Relaxed structures: Pnma BaSi2O5(100) on P42/mnm SnO2(100)

2 cells of BaSi2O5(100) on 5 of SnO2(100), with [001] along [010]; the film is strained by +4.6% and +3.7% in the plane and −3.0% along its normal. The learned potential PET-MAD placed the film on the substrate, for up to three pairs of terminations. DFT then relaxed up to 6 Å on each side of the interface, with the rest of the substrate held and the rest of the film rigid, and the same atoms of each slab alone.

The interface (12 Ba, 140 O, 24 Si and 40 Sn atoms), relaxed in r2SCAN+rVV10:
216
Lattice="0 4.7519 0 -16.0241 0 0 0 0 53.76" pbc="T T F"
O -12.82 1.725 7.419
O -9.615 1.725 7.419
O -6.41 1.725 7.419
O -3.206 1.725 7.419
O -0.001 1.725 7.419
Sn -14.423 2.321 8.454
Sn -11.218 2.321 8.454
Sn -8.013 2.321 8.454
Sn -4.808 2.321 8.454
Sn -1.603 2.321 8.454
O -12.819 3.425 9.313
O -9.614 3.425 9.313
O -6.41 3.425 9.313
O -3.205 3.425 9.313
O 0 3.425 9.313
O -14.423 0.973 9.971
O -11.218 0.973 9.971
O -8.013 0.973 9.971
O -4.809 0.973 9.971
O -1.604 0.973 9.971
Sn -12.821 0.005 10.855
Sn -9.616 0.005 10.855
Sn -6.411 0.005 10.855
Sn -3.206 0.005 10.855
Sn -0.001 0.005 10.855
O -14.423 3.822 11.763
O -11.218 3.822 11.763
O -8.013 3.822 11.763
O -4.809 3.822 11.763
O -1.604 3.822 11.763
O -12.819 1.451 12.315
O -9.614 1.451 12.315
O -6.41 1.451 12.315
O -3.205 1.451 12.315
O 0 1.451 12.315
Sn -14.422 2.376 13.227
Sn -11.217 2.376 13.227
Sn -8.012 2.376 13.227
Sn -4.807 2.376 13.227
Sn -1.602 2.376 13.227
O -12.819 3.3 14.151
O -9.614 3.3 14.151
O -6.41 3.3 14.151
O -3.205 3.3 14.151
O 0 3.3 14.151
O -14.422 0.923 14.68
O -11.217 0.923 14.68
O -8.012 0.923 14.68
O -4.807 0.923 14.68
O -1.602 0.923 14.68
Sn -12.819 0 15.603
Sn -9.614 0 15.603
Sn -6.41 0 15.603
Sn -3.205 0 15.603
Sn 0 0 15.603
O -14.422 3.828 16.527
O -11.217 3.828 16.527
O -8.012 3.828 16.527
O -4.807 3.828 16.527
O -1.602 3.828 16.527
O -12.819 1.452 17.056
O -9.614 1.452 17.056
O -6.41 1.452 17.056
O -3.205 1.452 17.056
O 0 1.452 17.056
Sn -14.422 2.376 17.979
Sn -11.217 2.376 17.979
Sn -8.012 2.376 17.979
Sn -4.807 2.376 17.979
Sn -1.602 2.376 17.979
O -12.819 3.3 18.903
O -9.614 3.3 18.903
O -6.41 3.3 18.903
O -3.205 3.3 18.903
O 0 3.3 18.903
O -14.422 0.923 19.432
O -11.217 0.923 19.432
O -8.012 0.923 19.432
O -4.807 0.923 19.432
O -1.602 0.923 19.432
Sn -12.819 0 20.355
Sn -9.614 0 20.355
Sn -6.41 0 20.355
Sn -3.205 0 20.355
Sn 0 0 20.355
O -14.432 3.791 21.21
O -11.216 3.8 21.237
O -4.815 3.804 21.245
O -1.602 3.794 21.217
O -8.016 3.813 21.268
O -0.017 1.399 21.819
O -12.803 1.373 21.881
O -9.597 1.44 21.882
O -6.445 1.44 21.894
O -3.246 1.388 21.879
Sn -14.436 2.356 22.65
Sn -1.626 2.364 22.666
Sn -11.17 2.415 22.754
Sn -4.878 2.425 22.771
Sn -8.03 2.454 22.858
O -12.864 3.385 23.437
O -3.192 3.402 23.472
O -0.014 3.371 23.478
O -9.647 3.464 23.658
O -6.425 3.47 23.659
O -14.501 1.094 24.283
O -1.565 1.093 24.291
O -11.265 1.158 24.387
O -4.796 1.187 24.419
O -8.051 1.134 24.462
Sn -12.876 4.731 24.882
Sn -3.194 4.739 24.945
Sn -0.028 4.59 25.058
Sn -6.475 0.045 25.349
Sn -9.657 0.028 25.373
O -11.389 3.823 25.839
O -4.743 3.866 25.84
O -14.405 3.847 25.913
O -1.657 3.855 25.945
O -8.06 3.86 26.124
O -10.082 0.954 27.337
O -6.211 0.959 27.353
Ba -12.515 2.774 27.742
Ba -3.961 2.705 27.791
O -2.829 0.508 28.046
O -13.569 0.553 28.144
O -0.202 0.452 28.737
Si -9.722 0.466 28.816
Si -6.66 0.497 28.818
O -8.185 0.002 29.057
Si -14.683 0.223 29.201
Si -1.755 0.205 29.154
O -10.65 3.954 29.335
O -5.715 4.023 29.391
O -14.54 3.397 29.636
O -1.926 3.389 29.622
O -10.011 1.561 30.008
O -6.43 1.634 29.981
O -14.459 1.044 30.624
O -2.025 1.029 30.572
Si -10.687 2.913 30.613
Si -5.745 2.952 30.639
O -12.309 2.614 30.833
Si -13.962 2.582 30.929
O -4.135 2.618 30.888
Si -2.48 2.57 30.923
O -10.024 3.361 31.976
O -6.429 3.386 31.995
O -1.913 3.04 32.313
O -14.497 3.079 32.321
Ba -8.232 0.504 32.631
Ba -0.22 0.504 32.631
Ba -12.238 3.375 33.813
Ba -4.226 3.375 33.813
O -14.014 0.716 34.296
O -10.489 0.697 34.314
O -6.002 0.716 34.296
O -2.477 0.697 34.314
O -8.236 1.654 35.404
O -0.224 1.654 35.404
Si -14.65 1.289 35.622
Si -9.833 1.286 35.624
Si -6.638 1.289 35.622
Si -1.821 1.286 35.624
O -13.881 2.676 36.058
O -10.604 2.67 36.065
O -5.869 2.676 36.058
O -2.592 2.67 36.065
O -14.608 0.295 36.932
O -9.873 0.299 36.939
O -6.596 0.295 36.932
O -1.861 0.299 36.939
Si -13.838 3.662 37.374
Si -10.643 3.663 37.376
Si -5.826 3.662 37.374
Si -2.631 3.663 37.376
O -12.241 4.026 37.595
O -4.229 4.026 37.595
O -14.497 3.076 38.684
O -10.007 3.09 38.7
O -6.485 3.076 38.684
O -1.995 3.09 38.7
Ba -8.231 0.994 39.183
Ba -0.219 0.994 39.183
Ba -12.238 2.882 40.371
Ba -4.226 2.882 40.371
O -13.984 0.804 40.868
O -10.46 0.789 40.853
O -5.972 0.804 40.868
O -2.448 0.789 40.853
O -8.219 4.694 42.035
O -0.207 4.694 42.035
Si -14.61 0.237 42.196
Si -9.844 0.227 42.188
Si -6.598 0.237 42.196
Si -1.832 0.227 42.188
O -13.887 3.581 42.624
O -10.564 3.568 42.615
O -5.875 3.581 42.624
O -2.552 3.568 42.615
O -14.484 1.199 43.521
O -9.98 1.187 43.514
O -6.472 1.199 43.521
O -1.968 1.187 43.514
Si -13.814 2.647 43.988
Si -10.64 2.638 43.981
Si -5.802 2.647 43.988
Si -2.628 2.638 43.981
O -12.227 2.37 44.222
O -4.215 2.37 44.222
O -14.656 3.166 45.214
O -9.794 3.156 45.204
O -6.644 3.166 45.214
O -1.782 3.156 45.204
Ba -8.224 0.448 45.451
Ba -0.212 0.448 45.451

The strained slab of Pnma BaSi2O5(100) alone (12 Ba, 60 O and 24 Si atoms), relaxed in r2SCAN+rVV10:
96
Lattice="0 4.7519 0 -16.0241 0 0 0 0 32" pbc="T T F"
Ba -12.431 3.22 7.062
Ba -4.419 3.22 7.062
O -14.003 1.171 7.3
O -10.864 1.166 7.302
O -5.991 1.172 7.3
O -2.852 1.165 7.302
O -8.426 0.377 8.273
O -0.414 0.378 8.272
Si -14.851 0.649 8.523
Si -10.014 0.645 8.524
Si -6.839 0.649 8.523
Si -2.002 0.645 8.524
O -14.189 3.948 8.983
O -10.672 3.944 8.986
O -6.176 3.948 8.984
O -2.659 3.943 8.986
O -14.774 1.575 9.89
O -10.093 1.571 9.892
O -6.762 1.576 9.89
O -2.081 1.57 9.892
Si -14.057 2.99 10.312
Si -10.808 2.986 10.315
Si -6.045 2.99 10.312
Si -2.796 2.985 10.315
O -12.433 2.701 10.461
O -4.421 2.701 10.461
O -10.185 3.546 11.649
O -2.173 3.546 11.649
O -14.681 3.555 11.644
O -6.668 3.555 11.645
Ba -8.427 0.873 12.127
Ba -0.415 0.873 12.127
Ba -12.434 3.744 13.309
Ba -4.421 3.744 13.309
O -14.21 1.085 13.792
O -10.684 1.066 13.809
O -6.198 1.085 13.792
O -2.672 1.066 13.809
O -8.431 2.023 14.899
O -0.419 2.023 14.899
Si -14.845 1.658 15.117
Si -10.028 1.655 15.12
Si -6.833 1.658 15.117
Si -2.016 1.655 15.12
O -14.076 3.046 15.554
O -10.8 3.039 15.56
O -6.064 3.046 15.554
O -2.788 3.039 15.56
O -14.803 0.664 16.427
O -10.069 0.668 16.434
O -6.791 0.664 16.427
O -2.057 0.668 16.434
Si -14.033 4.031 16.869
Si -10.838 4.032 16.871
Si -6.021 4.031 16.869
Si -2.826 4.032 16.871
O -12.437 4.395 17.09
O -4.425 4.395 17.09
O -14.692 3.445 18.18
O -6.68 3.445 18.18
O -10.202 3.46 18.195
O -2.19 3.46 18.195
Ba -8.427 1.363 18.678
Ba -0.415 1.363 18.678
Ba -12.434 3.252 19.866
Ba -4.422 3.252 19.866
O -10.655 1.158 20.349
O -2.643 1.158 20.349
O -14.179 1.173 20.364
O -6.167 1.173 20.364
O -8.415 0.312 21.531
O -0.403 0.312 21.531
Si -14.805 0.606 21.692
Si -10.04 0.596 21.683
Si -6.793 0.606 21.692
Si -2.027 0.596 21.683
O -10.759 3.938 22.11
O -2.747 3.938 22.11
O -14.082 3.95 22.12
O -6.07 3.95 22.12
O -14.679 1.569 23.016
O -10.175 1.556 23.009
O -6.667 1.569 23.016
O -2.163 1.556 23.009
Si -14.009 3.016 23.484
Si -10.835 3.007 23.476
Si -5.997 3.016 23.484
Si -2.823 3.007 23.476
O -12.423 2.739 23.718
O -4.411 2.739 23.718
O -14.852 3.535 24.71
O -9.99 3.525 24.7
O -6.84 3.535 24.71
O -1.978 3.525 24.7
Ba -8.42 0.817 24.947
Ba -0.408 0.817 24.947
